Relaxed point defects in Ca3Ga2Sn2 (Immm)

Each is one defect in a periodic cell, named by the atoms that it adds and removes. Nearby atoms may have rearranged, and its site needn't be the most stable one. Unless it was free, the lattice is the bulk crystal's, which may come from another functional.

One interstitial N atom (Ca24Ga16NSn16), relaxed in r2SCAN with the lattice free:
57
Lattice="0 -9.3292 0 -8.7096 13.9939 0 17.4192 -41.9816 -18.8434" pbc="T T T"
Ca 13.052 -41.983 -18.813
Ca 12.899 -37.319 -18.781
Ca 8.869 -32.654 -18.781
Ca 8.717 -27.989 -18.813
N 15.239 -41.983 -18.071
Ga 15.239 -43.962 -17.748
Ga 15.239 -40.004 -17.748
Ga 10.884 -39.651 -17.641
Ga 10.884 -34.986 -17.641
Sn 13.054 -39.593 -16.111
Sn 13.054 -35.044 -16.111
Sn 8.715 -34.929 -16.111
Sn 8.715 -30.379 -16.111
Ca 6.529 -27.989 -15.575
Ca 6.529 -23.325 -15.477
Ca 10.864 -37.319 -15.423
Ca 10.905 -32.654 -15.423
Ca 8.711 -30.321 -12.851
Ca 4.347 -25.657 -12.851
Ca 8.711 -25.657 -12.851
Ca 4.347 -20.992 -12.851
Sn 6.529 -27.989 -12.174
Sn 6.529 -23.325 -12.161
Sn 10.877 -32.654 -12.136
Sn 10.891 -27.989 -12.136
Ga 8.704 -27.989 -10.628
Ga 4.363 -23.325 -10.607
Ga 8.696 -23.325 -10.607
Ga 4.355 -18.66 -10.628
Ca 6.529 -25.656 -9.427
Ca 6.529 -20.994 -9.427
Ca 2.175 -16.328 -9.424
Ca 2.175 -11.663 -9.424
Ga 4.333 -18.66 -8.246
Ga 0.016 -13.996 -8.246
Ga 4.371 -13.996 -8.216
Ga -0.022 -9.331 -8.216
Sn -2.18 -4.666 -6.758
Sn 2.185 -13.996 -6.691
Sn 2.164 -9.331 -6.691
Sn -2.18 -9.331 -6.642
Ca 4.346 -16.338 -5.995
Ca 0.003 -11.674 -5.995
Ca 4.346 -11.653 -5.995
Ca 0.003 -6.988 -5.995
Ca -2.18 -4.666 -3.596
Ca 2.233 -13.996 -3.379
Ca 2.116 -9.331 -3.379
Ca -2.18 -0.002 -3.276
Sn -0.034 -6.966 -2.68
Sn -4.327 -2.367 -2.68
Sn -0.034 -2.367 -2.68
Sn -4.327 2.363 -2.68
Ga -6.535 2.331 -1.183
Ga -6.535 6.995 -1.183
Ga -2.18 -6.281 -1.13
Ga -2.18 -3.052 -1.13

One interstitial H atom (Ca15Ga10HSn10), relaxed in r2SCAN with the lattice free:
36
Lattice="8.6997 4.623 0 -6.5244 2.3108 -9.4929 -8.6983 18.4891 -18.9858" pbc="T T T"
Ga -8.75 23.249 -27.328
Sn -6.579 23.017 -25.826
Ca -8.738 20.832 -25.036
Ca -10.889 18.522 -22.415
Ca -6.557 18.513 -22.415
Sn -4.373 20.829 -21.787
Sn -8.737 16.19 -21.728
Ga -2.229 20.669 -20.228
Ga -6.589 16.14 -20.148
Ca -8.739 13.878 -18.995
Ca -4.387 18.52 -18.985
Ga -2.198 16.207 -17.769
Ga -6.555 16.278 -17.772
Sn -8.707 11.556 -16.239
Sn -4.389 16.235 -16.239
Ca -6.548 13.895 -15.563
Ca -2.183 13.893 -15.543
H -4.373 9.273 -14.148
Ca -4.371 11.409 -13.035
Ca -0.024 11.585 -12.948
Sn -2.136 9.263 -12.159
Sn 2.088 13.906 -12.159
Ga -4.373 9.273 -10.664
Ga 0.018 9.34 -10.655
Ca -2.184 6.96 -9.492
Ca 2.151 6.962 -9.512
Ca 2.168 11.602 -9.502
Ga -4.346 4.541 -8.342
Ga -0.017 9.202 -8.279
Sn -2.199 4.651 -6.767
Sn 2.183 9.397 -6.84
Ca 0.173 6.957 -5.941
Ca 4.129 6.968 -5.941
Ca 2.149 4.826 -3.542
Sn -0.01 2.356 -2.742
Ga 2.182 2.5 -1.242

One interstitial O atom (Ca30Ga20OSn20), relaxed in r2SCAN with the lattice free:
71
Lattice="2.1742 6.9537 -9.5058 4.3484 13.9074 0 17.4036 9.2686 -19.0117" pbc="T T T"
Ga 21.763 23.342 -27.281
Sn 19.57 18.498 -25.766
Ca 17.41 15.889 -24.898
Ca 21.747 25.836 -24.898
O 17.404 13.909 -23.807
Ca 15.539 13.91 -22.615
Ca 19.594 18.538 -22.476
Ca 19.563 23.186 -22.476
Sn 17.397 20.858 -21.789
Sn 17.441 25.521 -21.774
Sn 17.406 16.477 -21.583
Sn 21.751 25.248 -21.583
Ga 15.174 20.915 -20.322
Ga 19.578 20.862 -20.255
Ga 15.22 11.747 -20.165
Ga 15.202 16.139 -20.197
Ca 13.065 13.91 -19.038
Ca 17.404 13.909 -18.958
Ca 17.384 18.574 -18.991
Ca 17.388 23.186 -19.046
Ga 15.14 20.802 -17.959
Ga 19.578 20.862 -17.885
Ga 15.219 11.429 -17.775
Ga 10.919 11.64 -17.846
Ga 15.221 16.26 -17.803
Sn 17.281 20.876 -16.465
Sn 13.062 11.539 -16.251
Sn 13.039 16.223 -16.282
Sn 17.412 16.272 -16.26
Sn 13.035 20.878 -16.341
Ca 10.871 9.25 -15.61
Ca 10.881 13.902 -15.61
Ca 15.233 13.899 -15.6
Ca 10.872 18.554 -15.61
Ca 15.214 18.576 -15.596
Ca 8.686 11.583 -12.995
Ca 13.023 11.589 -12.973
Ca 8.687 16.214 -12.999
Ca 13.066 16.242 -12.999
Ca 13.067 20.873 -12.995
Sn 6.507 9.297 -12.284
Sn 10.897 9.252 -12.284
Sn 6.486 13.889 -12.268
Sn 10.829 13.907 -12.332
Sn 10.924 18.549 -12.332
Ga 8.702 9.274 -10.752
Ga 8.753 18.495 -10.816
Ga 4.376 9.363 -10.691
Ga 8.678 13.911 -10.74
Ga 13.075 18.545 -10.74
Ca 10.876 16.228 -9.582
Ca 2.195 6.928 -9.485
Ca 6.569 6.972 -9.549
Ca 6.514 11.592 -9.532
Ca 10.836 11.576 -9.549
Ca 6.539 16.223 -9.54
Ga 8.787 18.607 -8.453
Ga 4.358 9.242 -8.297
Ga 8.702 9.274 -8.345
Ga 8.66 13.862 -8.34
Sn 6.646 18.534 -6.96
Sn 6.543 4.624 -6.835
Sn 6.539 9.279 -6.776
Sn 6.517 13.964 -6.746
Ca 4.365 6.927 -6.09
Ca 4.346 11.603 -6.094
Ca 8.708 16.253 -6.104
Ca 1.865 4.638 -3.603
Ca 6.555 13.913 -3.467
Sn 4.356 11.598 -2.777
Ga 2.185 6.802 -1.153

One interstitial Cu atom (Ca30CuGa20Sn20), relaxed in r2SCAN with the lattice free:
71
Lattice="2.1832 6.9664 -9.4621 4.3663 13.9328 0 17.4567 9.2913 -18.9241" pbc="T T T"
Sn 19.607 18.573 -25.634
Ca 17.446 16.244 -24.956
Ca 21.824 25.524 -24.981
Ca 15.256 13.933 -22.381
Ca 19.629 23.21 -22.369
Ca 19.641 18.557 -22.344
Sn 17.424 11.606 -21.691
Sn 17.43 16.267 -21.674
Sn 17.464 20.893 -21.658
Sn 17.446 25.545 -21.681
Ga 15.243 11.574 -20.136
Ga 15.246 16.281 -20.135
Ga 15.283 20.924 -20.127
Ga 19.652 20.899 -20.126
Ca 17.452 9.323 -18.931
Ca 13.066 13.931 -18.931
Ca 17.04 13.931 -18.931
Ca 13.128 18.6 -18.931
Ca 17.467 18.554 -18.931
Ca 17.449 23.215 -18.931
Ga 10.912 11.606 -17.736
Ga 15.243 11.574 -17.727
Ga 15.246 16.281 -17.728
Ga 15.283 20.924 -17.736
Ga 19.652 20.899 -17.737
Sn 13.08 11.612 -16.182
Sn 13.097 16.265 -16.168
Sn 17.43 16.267 -16.189
Sn 13.114 20.919 -16.182
Sn 17.464 20.893 -16.205
Ca 10.914 9.299 -15.508
Ca 10.915 13.938 -15.504
Ca 15.256 13.933 -15.482
Ca 10.938 18.597 -15.482
Ca 15.279 18.592 -15.504
Ca 8.755 11.631 -12.919
Ca 13.096 11.626 -12.897
Ca 8.748 16.286 -12.907
Ca 13.097 16.265 -12.893
Ca 13.098 20.905 -12.897
Sn 6.581 9.297 -12.212
Sn 10.914 9.299 -12.233
Sn 6.587 13.958 -12.229
Sn 10.931 13.952 -12.219
Sn 10.913 18.603 -12.196
Ga 8.765 9.282 -10.672
Ga 4.36 9.395 -10.684
Ga 8.768 13.99 -10.674
Ga 8.725 18.597 -10.664
Ga 13.095 18.573 -10.665
Ca 6.544 7.01 -9.469
Cu 4.369 11.62 -9.469
Ca 6.971 11.633 -9.469
Ca 6.559 16.241 -9.469
Ca 10.928 16.282 -9.469
Ga 8.765 9.282 -8.266
Ga 4.36 9.395 -8.255
Ga 4.378 13.844 -8.255
Ga 8.768 13.99 -8.265
Ga 8.725 18.597 -8.275
Sn 6.547 4.67 -6.743
Sn 6.581 9.297 -6.727
Sn 6.587 13.958 -6.71
Sn 6.552 18.586 -6.72
Ca 4.37 7.007 -6.056
Ca 4.369 11.62 -6.083
Ca 8.748 16.286 -6.032
Ca 2.186 4.653 -3.394
Ca 6.553 13.973 -3.42
Sn 4.369 11.62 -2.756
Ga 2.194 6.877 -1.222

One interstitial Li atom (Ca30Ga20LiSn20), relaxed in r2SCAN with the lattice free:
71
Lattice="2.1781 6.987 -9.4497 4.3572 13.9849 0.0082 17.4238 9.3136 -18.9013" pbc="T T T"
Ga 21.759 23.651 -27.225
Sn 19.6 18.637 -25.588
Ca 17.403 16.317 -24.932
Ca 21.796 25.66 -24.865
Ca 15.293 13.973 -22.285
Ca 19.619 18.651 -22.284
Ca 19.64 23.377 -22.318
Sn 17.423 16.38 -21.616
Sn 17.422 21.002 -21.632
Sn 17.433 25.674 -21.597
Sn 17.558 11.707 -21.486
Ga 15.264 11.602 -20.068
Ga 15.239 16.228 -20.082
Ga 15.251 21.013 -20.081
Ga 19.585 21.172 -20.112
Ca 13.079 14.01 -18.869
Ca 13.078 18.67 -18.891
Ca 17.381 18.653 -18.923
Ca 17.42 23.322 -18.888
Ca 17.211 14.084 -18.758
Ca 21.564 23.26 -18.792
Ga 10.908 11.577 -17.682
Ga 15.232 11.74 -17.67
Ga 15.231 16.482 -17.685
Ga 19.572 20.726 -17.744
Ga 15.255 20.979 -17.689
Sn 17.438 16.348 -16.17
Sn 13.07 21.003 -16.166
Sn 17.432 21.006 -16.156
Sn 13.068 11.675 -16.138
Sn 13.074 16.338 -16.134
Ca 10.897 9.34 -15.455
Ca 10.897 13.999 -15.458
Ca 15.256 14.022 -15.457
Ca 10.901 18.695 -15.46
Ca 15.247 18.678 -15.443
Ca 8.67 11.626 -12.851
Ca 13.038 21.031 -12.852
Ca 13.068 11.681 -12.844
Ca 8.716 16.385 -12.838
Ca 13.06 16.357 -12.835
Sn 10.887 9.341 -12.157
Sn 6.541 14.049 -12.197
Sn 10.895 14.01 -12.178
Sn 10.882 18.661 -12.138
Sn 6.408 9.368 -12.043
Ga 8.727 13.875 -10.672
Ga 8.7 9.238 -10.618
Li 4.358 10.725 -10.556
Ga 13.084 18.746 -10.618
Ga 8.713 19.239 -10.596
Ga 4.363 8.234 -10.478
Ca 6.537 16.334 -9.481
Ca 10.943 16.35 -9.447
Ca 6.747 6.957 -9.325
Ca 6.757 11.756 -9.329
Ga 4.359 9.535 -8.31
Ga 8.747 14.218 -8.293
Ga 8.741 18.344 -8.318
Ga 8.737 9.459 -8.224
Sn 6.533 14.011 -6.796
Sn 6.536 18.693 -6.805
Sn 6.528 4.686 -6.71
Sn 6.55 9.327 -6.694
Ca 4.368 7.024 -6.108
Ca 4.358 11.689 -6.099
Ca 8.7 16.338 -5.991
Ca 2.184 4.795 -3.678
Ca 6.532 13.973 -3.63
Sn 4.371 11.68 -2.725
Ga 2.182 6.526 -1.178

One interstitial F atom (Ca30FGa20Sn20), relaxed in r2SCAN with the lattice free:
71
Lattice="-2.1804 -6.9499 -9.4803 4.3576 13.911 -0.0072 17.4224 9.2664 18.9655" pbc="T T T"
Ga 0.022 -0.19 -8.261
Sn 2.196 4.484 -6.883
Ca 0.03 -2.323 -6.006
Ca 4.175 6.956 -5.953
F 2.204 6.961 -4.682
Ca 2.203 4.842 -3.505
Ca 2.196 0.003 -3.434
Ca 6.569 9.262 -3.396
Sn 4.389 -2.316 -2.722
Sn 4.367 2.362 -2.735
Sn 4.371 11.563 -2.733
Sn 4.478 6.962 -2.571
Ga 2.204 2.197 -1.212
Ga 6.528 2.492 -1.155
Ga 6.565 11.761 -1.205
Ga 6.625 6.778 -1.08
Ca 0.038 0.001 -0.025
Ca 4.351 -0.001 0.034
Ca 4.39 4.64 0.029
Ca 4.406 9.25 0.007
Ca 8.767 9.264 0.025
Ca 8.743 4.628 0.067
Ga 6.532 2.137 1.223
Ga 2.224 2.489 1.165
Ga 6.589 11.407 1.164
Ga 10.908 11.734 1.226
Ga 6.602 7.111 1.274
Sn 4.347 2.278 2.765
Sn 8.696 2.314 2.793
Sn 4.387 6.951 2.753
Sn 8.768 6.957 2.804
Sn 8.713 11.62 2.759
Ca 6.548 4.625 3.459
Ca 10.92 4.647 3.494
Ca 6.571 9.281 3.479
Ca 10.919 9.283 3.463
Ca 10.907 13.895 3.486
Ca 8.737 2.306 6.069
Ca 8.73 6.963 6.099
Ca 13.079 6.98 6.054
Ca 8.737 11.607 6.063
Ca 13.085 11.571 6.084
Sn 15.276 13.873 6.733
Sn 10.902 4.63 6.769
Sn 10.899 9.277 6.805
Sn 10.926 13.899 6.802
Sn 15.167 9.279 6.915
Ga 8.732 4.481 8.325
Ga 13.084 4.815 8.288
Ga 17.434 13.625 8.269
Ga 13.123 14.057 8.315
Ga 13.018 9.09 8.406
Ca 10.884 6.932 9.523
Ca 15.262 6.968 9.487
Ca 15.245 11.59 9.524
Ca 15.264 16.219 9.494
Ga 17.433 14.144 10.629
Ga 13.066 4.422 10.658
Ga 13.106 13.761 10.705
Ga 13.057 9.437 10.76
Sn 15.258 4.788 12.089
Sn 15.268 9.268 12.25
Sn 15.298 13.928 12.229
Sn 15.286 18.516 12.239
Ca 13.069 6.949 12.928
Ca 17.44 11.588 12.919
Ca 17.652 16.22 13.026
Ca 19.626 18.359 15.423
Ca 15.272 9.261 15.57
Sn 17.455 11.63 16.223
Ga 19.622 16.433 17.83

One interstitial C atom (CCa30Ga20Sn20), relaxed in r2SCAN with the lattice free:
71
Lattice="-2.1816 -6.903 -9.3793 4.3619 13.9519 -0.1083 17.4503 9.155 18.7958" pbc="T T T"
Ga 0.014 -0.013 -8.251
Sn 2.282 4.618 -6.654
Ca 4.367 7.032 -6.07
Ca -0.028 -2.288 -6.011
Ca 6.537 9.324 -3.482
Ca 2.196 0.038 -3.432
Ca 2.226 4.678 -3.441
Sn 4.378 7.01 -2.774
Sn 4.37 11.677 -2.82
Sn 4.383 -2.287 -2.722
Sn 4.407 2.332 -2.723
Ga 6.566 6.863 -1.26
Ga 6.578 11.673 -1.301
Ga 2.222 2.351 -1.212
Ga 6.577 2.533 -1.195
Ca 4.377 9.348 -0.065
Ca 8.719 9.275 -0.086
Ca 0.238 -0.057 -0.012
Ca 4.403 0.001 -0.003
Ca 4.394 4.668 -0.031
Ga 6.558 7.104 1.125
Ga 6.566 11.452 1.095
Ga 10.919 11.616 1.096
Ga 6.57 2.189 1.175
Ga 2.22 2.362 1.175
Sn 8.746 11.613 2.614
Sn 4.392 2.295 2.707
Sn 8.76 2.292 2.688
Sn 4.383 6.937 2.656
Sn 8.736 6.948 2.656
Ca 10.938 9.276 3.342
Ca 10.978 13.896 3.281
Ca 6.567 4.628 3.353
Ca 10.888 4.623 3.421
Ca 6.593 9.256 3.375
Ca 13.104 6.951 5.897
Ca 8.749 11.576 5.898
Ca 13.141 11.556 5.891
Ca 8.753 2.286 5.985
Ca 8.763 6.943 5.96
Sn 10.936 9.271 6.647
Sn 15.304 9.267 6.608
Sn 10.923 13.922 6.573
Sn 15.295 13.941 6.583
Sn 10.913 4.629 6.687
Ga 13.089 13.875 8.105
Ga 8.729 4.592 8.197
Ga 13.119 5.113 8.207
Ga 13.132 9.038 8.173
Ga 17.469 14.28 8.213
Ca 10.925 11.547 9.336
Ca 15.303 11.605 9.349
Ca 15.074 16.143 9.289
Ca 10.887 6.91 9.374
Ca 15.352 6.912 9.372
C 17.473 15.749 9.708
Ga 13.112 3.84 10.292
Ga 13.121 9.409 10.542
Ga 13.096 13.754 10.505
Ga 17.478 13.896 10.623
Sn 15.349 18.472 11.915
Sn 15.239 4.518 12.035
Sn 15.282 9.215 12.091
Sn 15.213 13.774 12.122
Ca 17.477 16.101 12.62
Ca 13.12 6.843 12.746
Ca 17.483 11.554 12.753
Ca 19.639 18.542 15.304
Ca 15.293 9.283 15.411
Sn 17.492 11.536 16.046
Ga 19.652 16.313 17.549

One interstitial S atom (Ca30Ga20SSn20), relaxed in r2SCAN with the lattice free:
71
Lattice="2.1877 7.0182 -9.4269 4.3755 14.0364 0 17.4856 9.3627 -18.8538" pbc="T T T"
Sn 19.695 18.756 -25.623
Ca 17.49 16.379 -25.043
Ca 21.851 25.722 -24.831
Ca 15.323 14.12 -22.466
Ca 19.656 18.639 -22.466
Ca 19.677 23.398 -21.782
Sn 17.49 16.379 -21.605
Sn 17.476 11.747 -21.54
Sn 17.503 21.012 -21.54
Sn 17.511 25.788 -21.544
Ga 15.302 12.522 -20.069
Ga 19.677 20.237 -20.069
Ga 15.27 20.946 -20.067
Ga 15.315 15.952 -20.029
Ga 19.664 16.807 -20.029
Ca 17.039 23.383 -18.856
Ca 12.99 14.07 -18.82
Ca 17.613 14.099 -18.832
Ca 17.366 18.659 -18.832
S 19.677 23.398 -18.682
Ga 15.283 11.703 -17.753
Ga 19.696 21.056 -17.753
Ga 10.892 11.787 -17.654
Ga 15.315 16.525 -17.66
Ga 15.241 20.987 -17.672
Sn 17.472 21.021 -16.196
Sn 13.103 11.74 -16.128
Sn 13.125 16.386 -16.128
Sn 17.49 16.379 -16.075
Sn 13.106 21.045 -16.108
Ca 10.932 9.358 -15.446
Ca 10.939 14.043 -15.428
Ca 15.316 14.055 -15.404
Ca 10.934 18.716 -15.447
Ca 15.32 18.714 -15.408
Ca 8.747 11.698 -12.827
Ca 13.121 11.659 -12.847
Ca 8.731 16.359 -12.831
Ca 13.166 16.377 -12.817
Ca 13.138 21.073 -12.831
Sn 6.572 9.337 -12.152
Sn 10.921 14.059 -12.152
Sn 10.934 18.716 -12.165
Sn 10.944 9.388 -12.136
Sn 6.55 14.008 -12.136
Ga 4.411 9.468 -10.64
Ga 8.743 9.479 -10.612
Ga 8.75 13.917 -10.612
Ga 8.78 18.68 -10.63
Ga 13.089 18.752 -10.63
Ca 2.642 7.032 -9.429
Ca 6.587 7.036 -9.429
Ca 6.581 11.734 -9.423
Ca 10.912 11.662 -9.423
Ca 6.691 16.344 -9.393
Ca 10.907 16.36 -9.429
Ga 8.743 9.249 -8.224
Ga 4.44 9.428 -8.245
Ga 4.366 13.889 -8.233
Ga 8.75 14.147 -8.224
Ga 8.789 18.628 -8.227
Sn 6.559 4.68 -6.675
Sn 6.575 9.369 -6.681
Sn 6.556 14.028 -6.701
Sn 6.579 18.674 -6.702
Ca 4.373 7.02 -6.019
Ca 4.361 11.7 -5.981
Ca 8.742 16.372 -6.001
Ca 2.185 4.719 -3.42
Ca 6.515 14.037 -3.39
Sn 4.358 11.644 -2.69

One interstitial B atom (BCa30Ga20Sn20, net moment 1 μB), relaxed in r2SCAN with the lattice free:
71
Lattice="2.1831 6.9136 -9.3905 4.3631 13.9587 0.0971 17.4538 9.1749 -18.8158" pbc="T T T"
Sn 19.711 18.511 -25.402
Ca 17.452 16.196 -24.872
Ca 21.815 25.46 -24.764
Ca 15.289 13.738 -22.184
Ca 19.642 18.43 -22.245
Ca 19.64 23.02 -22.055
Sn 17.463 11.455 -21.546
Sn 17.443 16.11 -21.509
Sn 17.439 20.75 -21.455
Sn 17.461 25.42 -21.43
Ga 15.279 16.01 -19.951
Ga 15.283 11.142 -19.922
Ga 19.618 16.403 -19.944
Ga 19.633 20.28 -19.919
Ga 15.243 20.77 -19.926
Ca 13.099 13.788 -18.764
Ca 17.446 13.793 -18.765
Ca 17.162 23.113 -18.769
Ca 13.085 18.458 -18.739
Ca 17.394 18.475 -18.742
B 15.277 9.618 -18.361
Ga 19.638 21.437 -17.756
Ga 10.911 11.628 -17.605
Ga 15.286 16.232 -17.569
Ga 15.263 11.584 -17.492
Ga 15.254 20.731 -17.532
Sn 17.488 20.853 -16.061
Sn 13.017 11.598 -15.982
Sn 13.09 16.181 -16.046
Sn 17.469 16.165 -16.016
Sn 13.088 20.828 -15.996
Ca 10.919 9.183 -15.386
Ca 15.267 13.846 -15.35
Ca 10.911 18.499 -15.351
Ca 10.877 13.868 -15.336
Ca 15.313 18.496 -15.325
Ca 8.726 11.537 -12.792
Ca 13.075 11.539 -12.763
Ca 13.095 16.176 -12.759
Ca 8.713 16.178 -12.745
Ca 13.118 20.85 -12.701
Sn 6.556 9.201 -12.124
Sn 10.921 9.204 -12.091
Sn 6.54 13.848 -12.053
Sn 10.885 13.875 -12.054
Sn 10.918 18.502 -12.056
Ga 4.39 9.237 -10.594
Ga 8.73 9.318 -10.576
Ga 8.718 13.714 -10.518
Ga 8.764 18.518 -10.512
Ga 13.078 18.498 -10.517
Ca 2.487 6.899 -9.457
Ca 6.58 6.926 -9.402
Ca 6.55 11.575 -9.362
Ca 6.596 16.214 -9.317
Ca 10.889 16.206 -9.326
Ga 8.732 9.14 -8.189
Ga 4.379 9.33 -8.194
Ga 4.356 13.722 -8.153
Ga 8.727 14.012 -8.142
Ga 8.749 18.524 -8.118
Sn 6.55 4.597 -6.685
Sn 6.554 9.266 -6.655
Sn 6.536 13.922 -6.624
Sn 6.516 18.589 -6.65
Ca 4.366 6.933 -5.97
Ca 4.408 11.593 -5.9
Ca 8.692 16.257 -5.92
Ca 2.161 4.659 -3.405
Ca 6.55 13.925 -3.335
Sn 4.382 11.578 -2.629
